Relaxed structures: amorphous Si62P23Zn15 oxide

A learned potential made each cell by melting and quenching, and DFT then relaxed it at 0 K.

A cell of the glass, with its volume free (O67P8Si21Zn5), relaxed in r2SCAN+rVV10:
101
Lattice="11.4773 0 0 0 11.4773 0 0 0 11.4773" pbc="T T T"
O 6.172 3.313 0.15
O 9.327 9.671 0.29
O 2.941 9.098 0.429
O 6.779 0.227 0.733
O 3.303 6.529 0.816
O 10.673 3.418 0.928
Si 1.457 9.402 0.915
O 4.228 0.046 0.953
Si 11.018 7.203 1.179
Si 10.022 1.943 1.272
O 11.393 5.663 1.48
P 5.501 0.376 1.576
O 0.841 8.047 1.589
Si 5.73 3.363 1.707
O 4.42 4.304 1.829
O 11.155 1.047 1.942
Si 9.215 9.244 1.895
O 9.733 7.708 2.026
P 10.892 4.377 2.132
Si 3.951 5.835 2.094
O 1.332 10.54 2.055
O 5.502 1.842 2.199
O 8.814 2.202 2.311
O 7.733 9.389 2.45
O 5.311 6.657 2.555
O 6.903 3.977 2.656
O 9.483 4.688 2.714
O 10.217 10.207 2.714
Si 0.026 11.179 2.745
O 5.79 11.064 2.937
Si 8.362 3.535 3.148
O 0.352 3.758 3.09
O 2.948 5.882 3.382
Si 6.685 9.885 3.569
P 5.906 7.096 3.948
O 5.681 8.655 3.944
O 7.279 6.687 4.196
O 0.25 0.031 4.312
O 8.524 3.261 4.706
O 3.976 4.078 4.922
Si 3.533 5.643 4.879
O 7.429 10.345 4.926
Zn 0.519 3.45 4.995
O 4.86 6.599 5.006
O 1.655 1.855 5.286
O 0.336 5.335 5.393
P 1.065 0.495 5.549
O 2.247 10.89 5.569
O 8.906 0.872 5.702
O 4.936 1.729 5.844
Si 9.133 2.46 5.994
Si 4.65 3.305 6.164
O 2.611 5.95 6.159
Si 7.944 11.178 6.206
O 10.656 2.832 6.276
O 6.038 4.065 6.497
O 3.003 8.629 6.488
P 1.076 5.738 6.648
O 4.431 10.646 6.571
P 2.985 10.096 6.735
O 0.256 0.305 6.788
Si 5.134 0.586 6.981
O 6.693 0.211 7.09
O 8.836 10.197 7.199
O 8.207 2.814 7.259
O 0.701 7.075 7.25
O 3.689 3.398 7.455
Si 7.162 3.946 7.65
O 1.122 4.642 7.694
O 7.959 5.359 7.759
O 8.455 7.907 7.872
Zn 0.211 3.03 8.055
Zn 2.262 7.791 8.115
O 2.382 10.399 8.092
O 4.435 1.081 8.349
O 5.883 7.004 8.386
Si 7.509 6.718 8.456
P 8.641 9.335 8.453
Zn 1.04 0.2 8.627
O 1.87 1.968 8.747
Si 3.426 2.36 8.681
O 6.469 3.548 9.051
O 10.006 9.281 9.202
O 8.541 0.743 9.283
O 10.285 2.633 9.309
O 7.506 9.698 9.355
O 10.98 0.255 9.725
P 9.862 1.277 9.812
O 2.68 7.408 9.846
O 4.04 3.021 10.035
Si 5.811 6.795 10.042
O 7.474 6.699 10.116
Si 5.438 3.801 10.269
O 5.134 5.382 10.414
Zn 7.457 11.255 10.556
Si 10.5 9.1 10.754
O 5.07 7.926 10.898
O 10.667 7.503 11.088
O 0.467 9.748 11.115
Si 3.454 7.733 11.183
O 9.493 1.365 11.367

A cell of the glass, with its volume free (O67P8Si21Zn5), relaxed in r2SCAN+rVV10:
101
Lattice="11.2808 0 0 0 11.2808 0 0 0 11.2808" pbc="T T T"
Si 5.816 7.175 -0.001
O 6.622 5.793 0.208
O 0.063 9.253 0.314
O 1.287 3.914 0.415
Si 1.499 9.9 0.394
Si 9.872 8.585 0.515
P 8.773 2.841 0.563
O 9.981 6.981 0.599
O 6.647 8.379 0.651
Si 4.702 2.228 0.772
O 4.393 7.109 0.776
O 5.069 3.813 0.861
O 10.171 3.219 1.004
O 2.473 8.837 1.093
O 8.503 1.428 1.177
O 1.511 11.269 1.238
O 7.766 3.742 1.312
Si 6.394 4.645 1.298
O 3.303 1.893 1.472
O 5.91 1.567 1.567
Si 0.34 3.628 1.724
Si 3.703 8.152 1.826
O 7.132 10.661 1.881
O 9.465 9.086 2.031
Si 6.361 9.25 1.975
Si 7.24 0.946 2.15
Si 2.037 1.161 2.19
O 4.786 9.282 2.285
O 0.889 2.27 2.407
O 0.113 4.85 2.655
O 6.358 5.256 2.779
O 3.256 7.353 3.145
O 7.137 8.57 3.249
Si 8.671 9.031 3.394
O 2.429 0.574 3.668
O 7.408 1.426 3.694
O 4.906 1.146 4.057
O 8.854 10.453 4.189
Si 6.162 5.032 4.376
Zn 11.237 5.342 4.424
O 9.357 7.938 4.418
Si 3.436 6.589 4.538
O 5.92 3.463 4.633
O 2.377 5.36 4.554
Si 3.437 1.274 4.716
Si 6.206 1.883 4.706
O 4.895 5.939 4.747
O 0.5 7.31 4.721
O 10.638 0.851 4.771
O 3.069 2.841 4.865
O 11.057 9.699 4.999
P 10.683 8.188 5.147
O 7.461 5.425 5.26
P 9.925 10.907 5.264
O 8.828 3.308 5.426
Si 2.23 4.049 5.511
O 0.671 3.739 5.574
Zn 10.537 2.464 5.78
O 9.873 5.571 5.757
O 3.148 7.628 5.761
P 8.655 4.712 6.017
O 3.6 0.728 6.253
O 6.166 1.428 6.284
O 9.429 10.854 6.641
O 10.27 8.071 6.662
O 2.875 4.549 6.924
Si 4.818 1.278 7.212
O 5.825 6.87 7.208
Si 2.631 7.91 7.231
O 8.328 4.63 7.511
O 1.157 7.181 7.53
O 2.381 9.481 7.558
O 10.516 2.21 7.86
O 4.44 2.71 7.862
P 11.059 7.758 7.966
O 0.844 0.301 8.115
Si 3.637 4.04 8.249
P 5.041 6.661 8.406
O 3.588 7.295 8.379
O 4.956 0.255 8.463
O 0.062 9.118 8.636
Si 1.373 10.126 8.646
Zn 9.418 3.697 8.721
O 4.714 5.163 8.781
O 10.245 6.868 8.791
P 11.096 1.225 8.874
O 2.53 3.858 9.411
O 11.111 4.455 9.593
O 10.128 0.431 9.664
O 5.639 7.313 9.679
O 6.94 0.564 9.92
O 0.729 2.019 9.872
P 5.44 0.305 9.979
Si 1.108 3.605 10.124
O 1.951 10.22 10.127
Zn 8.459 10.781 10.057
O 8.619 2.947 10.368
O 4.773 1.676 10.511
Zn 10.507 5.979 10.51
O 8.914 9.137 10.659
O 4.951 10.433 10.745

A cell of the glass, with its volume free (O67P8Si21Zn5), relaxed in r2SCAN+rVV10:
101
Lattice="11.1607 0 0 0 11.1607 0 0 0 11.1607" pbc="T T T"
O 6.809 4.428 0.15
Si 7.449 5.904 0.27
O 2.491 9.589 0.394
O 9.01 9.13 0.505
O 0.053 5.353 0.607
Si 10.751 3.802 0.694
Si 6.231 3.148 0.944
O 0.876 2.95 1.254
O 7.473 2.184 1.387
O 1.364 7.503 1.428
Zn 8.111 10.775 1.408
O 9.623 3.61 1.811
O 7.935 6.052 1.787
Si 2.376 8.728 1.786
Si 0.806 6.074 1.877
O 3.051 2.674 2.239
O 3.749 7.994 2.199
O 5.41 3.511 2.266
O 1.936 4.946 2.314
Si 8.617 2.559 2.47
P 1.726 3.385 2.521
O 6.877 10.467 2.665
O 9.253 1.128 2.902
O 6.206 7.661 2.852
O 1.914 9.759 2.917
O 10.868 6.249 3.016
O 4.97 1.055 3.064
Si 4.417 2.575 3.218
Si 7.409 6.689 3.184
Si 4.778 8.115 3.426
Si 5.727 10.922 3.65
O 1.101 3.071 3.823
O 8.056 3.254 3.789
O 8.659 7.508 3.795
O 0.091 0.001 3.982
O 4.757 9.634 3.951
Si 9.864 0.624 4.344
O 7.053 5.525 4.285
Si 9.977 6.696 4.254
Si 1.609 10.652 4.251
O 4.538 7.039 4.634
O 1.902 7.192 4.572
O 2.557 0.646 4.678
O 4.129 3.095 4.662
Si 8.134 4.455 4.867
O 9.516 5.318 5.003
O 8.895 10.658 4.999
O 6.322 0.097 5.157
O 10.705 7.81 5.186
O 9.85 1.852 5.431
Zn 2.504 2.444 5.505
P 1.083 8.002 5.464
O 1.382 9.518 5.472
Si 7.621 10.835 5.968
P 4.875 6.725 6.106
O 8.018 3.611 6.276
O 5.065 5.262 6.315
O 6.268 7.47 6.327
O 1.924 4.17 6.615
Si 8.876 2.28 6.653
O 7.963 0.935 7.022
O 3.861 7.38 7.002
O 1.094 7.674 6.975
O 7.523 9.588 6.983
O 2.468 1.434 7.416
Si 7.19 8.099 7.503
O 8.434 7.124 7.801
O 3.82 10.461 7.849
O 9.694 2.415 8.042
Zn 5.048 4.371 8.005
P 2.027 4.344 8.091
P 3.038 0.479 8.377
O 9.84 4.96 8.367
Zn 3.717 8.672 8.36
Si 0.983 7.261 8.51
O 5.89 2.72 8.581
O 1.664 5.813 8.616
O 0.889 3.502 8.794
O 3.317 4.018 8.772
Si 10.44 3.563 8.901
Si 9.337 6.391 8.93
O 6.369 8.304 8.912
Zn 8.077 0.213 8.971
O 5.838 5.877 9.014
O 10.671 7.282 9.139
O 9.247 9.859 9.16
O 1.763 8.486 9.273
O 3.975 1.233 9.427
O 1.936 11.093 9.381
P 5.457 1.713 9.603
O 6.358 0.501 9.654
P 5.612 7.162 9.747
O 4.229 7.692 9.949
O 8.609 6.137 10.34
Si 1.555 9.783 10.273
O 10.147 3.288 10.461
P 9.629 10.042 10.635
O 0.03 9.954 10.747
O 9.139 0.322 11.003
O 5.331 2.317 11.033
O 6.318 7.064 11.133

A cell of the glass, with its volume free (O67P8Si21Zn5), relaxed in r2SCAN+rVV10:
101
Lattice="11.3405 0 0 0 11.3405 0 0 0 11.3405" pbc="T T T"
O 6.069 1.459 0.011
Si 9.674 2.313 0.283
O 5.442 6.95 0.274
Si 3.981 7.725 0.443
O 9.32 9.913 0.563
O 10.688 1.229 0.875
O 9.974 5.646 0.933
Si 0.933 0.961 0.984
Si 3.226 2.479 1.042
O 6.267 4.591 1.128
O 1.622 2.389 1.388
O 9.119 3.295 1.464
O 3.895 3.926 1.505
O 3.879 1.228 1.741
Zn 5.703 1.223 2.016
O 3.714 8.047 1.952
O 1.091 11.178 2.147
P 5.256 4.182 2.227
Si 9.831 4.619 2.176
Si 9.305 9.523 2.164
O 9.913 8.104 2.491
O 11.261 4.054 2.746
O 7.728 9.452 2.683
O 7.176 0.525 2.913
O 5.767 3.026 2.996
O 9.961 10.76 2.972
O 5.045 5.436 3.088
Si 0.063 11.311 3.385
O 9.163 5.366 3.474
Zn 4.358 8.6 3.591
P 7.004 10.528 3.584
O 11.338 1.537 3.777
O 5.606 10.094 3.831
Si 0.501 3.062 3.864
Zn 8.929 7.318 3.863
O 2.098 3.186 4.141
O 2.886 9.534 4.523
Si 4.99 5.778 4.708
O 0.531 10.412 4.67
O 4.833 7.3 4.932
O 7.839 10.59 4.911
O 11.157 3.612 5.298
O 6.45 5.183 5.28
Zn 9.916 5.192 5.332
O 3.904 4.762 5.356
P 1.765 9.812 5.397
Si 2.984 3.462 5.482
O 8.271 8.004 5.462
O 3.907 2.152 5.799
O 10.994 6.618 6.039
O 6.463 2.785 6.119
O 1.202 8.54 6.104
Si 8.217 9.476 6.062
O 8.543 4.164 6.155
P 7.074 4.21 6.278
O 2.119 10.843 6.497
O 0.434 1.525 6.709
O 1.969 3.676 6.729
O 9.631 9.969 6.731
Si 5.155 2.007 6.797
Si 0.442 3.141 6.764
P 0.526 7.393 6.987
O 5.543 0.493 7.123
O 7.194 9.762 7.292
Si 1.249 0.41 7.552
O 6.661 4.682 7.709
O 1.572 6.63 7.712
O 10.881 3.744 7.922
O 11.008 8.187 8.03
Si 10.4 9.707 8.116
Si 6.228 10.725 8.107
O 4.868 2.851 8.176
O 0.194 10.816 8.299
O 2.23 1.229 8.524
O 5.138 9.702 8.703
Si 5.963 3.792 8.903
O 2.643 9.442 9.024
O 7.008 0.306 9.261
O 7.129 2.783 9.481
Si 11.041 4.243 9.482
O 9.5 9.825 9.453
O 10.037 5.528 9.603
Zn 2.029 6.199 9.569
P 3.903 9.829 9.663
O 1.193 4.546 9.852
O 4.002 0.03 9.997
Si 2.763 1.076 10.045
O 5.455 4.817 10.001
P 7.108 1.444 10.311
O 10.361 3.092 10.411
O 7.358 9.036 10.524
O 3.295 2.433 10.733
P 8.803 9.115 10.659
O 7.743 5.851 10.809
O 9.571 7.765 10.767
O 1.549 0.455 10.926
O 8.515 1.366 10.922
Si 9.32 6.166 10.89
O 2.894 6.921 10.966
O 4.299 9.163 10.972
Si 6.202 5.648 11.201

A cell of the glass, with its volume free (O67P8Si21Zn5), relaxed in r2SCAN+rVV10:
101
Lattice="11.2608 0 0 0 11.2608 0 0 0 11.2608" pbc="T T T"
O 7.722 8.723 0.019
O 5.13 9.374 0.002
Si 3.543 3.174 0.088
O 4.842 4.192 0.293
Si 0.024 0.827 0.379
P 10.463 7.132 0.383
O 9.055 6.635 0.614
O 4.249 6.831 0.617
O 2.454 4.427 0.719
O 6.773 5.967 0.769
O 0.257 6.129 0.849
Zn 9.112 9.833 0.921
Si 5.219 5.559 1.011
O 1.334 0.099 1.239
O 10.655 8.406 1.176
O 2.995 2.165 1.278
O 10.815 1.965 1.441
Zn 0.604 9.636 1.964
Si 2.359 1.067 2.182
O 2.415 8.765 2.486
O 4.938 5.421 2.597
O 9.963 10.45 2.556
O 1.964 5.866 2.844
O 3.492 0.214 2.93
Si 11.095 2.205 3.02
O 1.337 1.625 3.327
O 11.07 3.761 3.484
O 10.003 1.43 3.917
Si 9.439 11.178 3.894
O 7.824 0.002 4.037
P 2.263 8.739 3.963
P 5.2 5.047 4.051
O 0.747 9.124 4.142
O 5.552 10.403 4.126
P 2.344 5.869 4.233
O 5.658 3.703 4.336
Si 4.095 11.023 4.343
O 7.49 8.793 4.368
O 5.989 6.263 4.589
O 3.701 5.279 4.698
O 2.474 7.407 4.77
O 3.116 9.731 4.764
P 6.976 10.113 4.752
Si 11.242 4.257 5.006
O 1.329 5.203 5.219
O 10.002 10.38 5.213
O 4.063 0.898 5.464
O 9.982 5.101 5.497
O 10.273 7.716 5.467
Si 10.972 9.142 5.456
O 0.182 2.871 5.859
Si 9.541 6.475 6.233
Si 6.335 6.622 6.18
O 6.88 10.493 6.226
O 7.958 6.631 6.308
O 0.767 9.467 6.625
O 3.812 3.378 6.654
O 5.585 7.912 6.661
O 2.006 1.471 6.816
Si 3.629 1.773 6.755
O 5.779 5.277 6.912
P 0.578 2 7.081
O 10.927 0.887 7.4
Si 4.57 4.493 7.599
O 3.082 9.818 7.551
O 10.177 6.465 7.726
Zn 7.884 9.996 7.742
O 1.784 7.686 7.909
Zn 4.874 9.14 7.85
P 1.717 9.267 7.851
O 4.398 1.261 8.075
O 3.453 5.596 8.064
O 0.672 3.077 8.186
O 9.426 8.946 8.34
O 5.223 3.659 8.807
O 8.689 0.18 8.902
Si 2.726 6.763 8.883
Si 9.6 7.433 8.887
O 6.342 9.779 8.976
O 1.017 9.857 9.038
Zn 10.544 10.756 9.01
O 6.719 1.547 9.198
Si 5.186 2.1 9.255
O 8.32 6.704 9.521
O 3.74 7.912 9.479
Si 1.056 2.96 9.767
O 2.644 3.136 9.891
P 7.946 1.008 9.977
O 1.878 6.21 10.098
O 6.107 7.297 10.113
O 10.696 7.46 10.143
O 0.608 1.506 10.298
O 0.288 4.165 10.497
Si 6.569 9.752 10.57
O 4.578 1.932 10.708
O 8.754 1.971 10.715
Si 4.75 7.858 10.756
Si 7.553 6.966 10.96
O 7.298 11.172 11.006
O 10.398 10.863 11.118
Si 1.311 5.208 11.235

A cell of the glass, with its volume free (O67P8Si21Zn5), relaxed in r2SCAN+rVV10:
101
Lattice="11.098 0 0 0 11.098 0 0 0 11.098" pbc="T T T"
O 6.97 3.397 0.123
O 1.244 1.917 0.445
O 3.019 3.807 0.444
O 5.006 9.751 0.525
Si 2.807 2.233 0.613
O 10.234 5.87 0.578
O 8.098 1.325 0.707
Si 1.808 8.95 0.838
Si 0.404 0.625 0.94
O 0.465 8.08 0.908
O 1.447 10.507 0.889
O 2.271 6.2 1.126
O 6.671 6.991 1.143
P 7.338 2.511 1.33
Si 10.626 7.006 1.651
O 6.039 1.919 1.934
O 5.52 4.689 1.949
O 3.379 1.737 2.048
O 9.219 7.767 2.01
Zn 4.803 8.855 2.116
P 5.93 6.057 2.232
O 8.194 3.186 2.342
Si 7.699 7.578 2.326
O 2.713 8.807 2.279
O 10.863 0.918 2.377
O 0.169 3.891 2.645
O 4.72 6.937 2.661
Zn 3.032 5.931 2.795
O 6.978 8.987 2.828
Si 4.724 1.728 2.891
Zn 9.928 2.527 3.001
O 11.079 6.339 3.089
O 7.128 6.312 3.281
O 0.497 9.101 3.323
O 8.745 10.601 3.536
O 4.883 0.326 3.687
P 0.463 4.948 3.664
P 1.928 9.211 3.664
O 4.574 2.954 3.985
O 1.932 5.073 4.044
Zn 10.652 10.957 3.957
P 7.809 9.618 4.106
O 2.513 10.401 4.297
O 2.447 7.869 4.507
O 4.684 8.911 4.657
O 8.301 8.369 4.785
O 10.219 2.113 4.861
O 10.732 4.708 4.981
O 6.755 10.326 4.978
Si 5.133 10.497 4.984
O 4.355 6.567 5.347
P 4.6 2.769 5.54
P 3.67 8.015 5.494
O 10.893 10.181 5.574
O 3.214 2.142 5.866
Si 10.603 3.273 5.874
O 5.81 2.1 5.988
O 6.663 5.794 6.044
Zn 8.312 6.879 6.03
O 4.54 4.291 6.085
P 5.213 5.677 6.339
O 4.626 10.81 6.454
O 0.95 3.101 6.616
O 9.901 6.93 6.924
O 3.407 8.368 6.869
Si 1.984 1.946 7.035
O 9.524 3.47 7.073
Si 11.028 10.548 7.077
O 1.156 0.576 7.283
O 9.526 11.05 7.649
O 4.843 6.087 7.744
O 6.814 10.198 7.716
O 0.193 9.171 7.935
Si 5.324 10.794 7.931
Si 10.224 7.94 8.125
O 2.847 2.3 8.352
Si 8.318 10.201 8.354
O 5.353 1.201 8.506
O 8.775 8.662 8.5
Si 9.032 3.489 8.601
O 7.418 3.658 8.607
O 4.337 10.088 8.989
Si 4.191 2.052 9.212
O 9.661 4.727 9.396
Si 4.897 6.341 9.392
O 10.767 7.11 9.408
O 9.311 2.175 9.511
O 4.934 3.46 9.459
O 5.125 7.859 9.748
Si 6.403 3.987 9.801
O 8.056 10.905 9.792
O 6.215 5.575 9.926
O 3.51 5.79 9.913
O 1.076 4.977 10.149
Si 10.721 5.678 10.13
Si 4.317 9.156 10.308
Si 8.977 0.924 10.461
O 3.723 1.445 10.628
O 2.787 8.683 10.694
O 10.352 0.289 10.956
Si 2.444 5.217 10.984
